Relaxed crystal structures

CaAu2O4 (I41/a), relaxed in r2SCAN:
{"group": "I4_1/a", "origin": 2, "cell": {"a": 6.012, "c": 10.07}, "sites": [["Ca", "4a", 0, 0.25, 0.125], ["Au", "8d", 0, 0, 0.5], ["O", "16f", 0.1564, 0.0445, 0.3256]]}

Bi3AsTe6 (R3m), relaxed in r2SCAN:
{"group": "R3m", "cell": {"a": 4.325, "c": 64.094}, "sites": [["Bi", "3a", 0, 0, 0], ["Bi", "3a", 0, 0, 0.1071], ["Bi", "3a", 0, 0, 0.5057], ["As", "3a", 0, 0, 0.6063], ["Te", "3a", 0, 0, 0.1997], ["Te", "3a", 0, 0, 0.3006], ["Te", "3a", 0, 0, 0.4131], ["Te", "3a", 0, 0, 0.6943], ["Te", "3a", 0, 0, 0.8064], ["Te", "3a", 0, 0, 0.917]]}
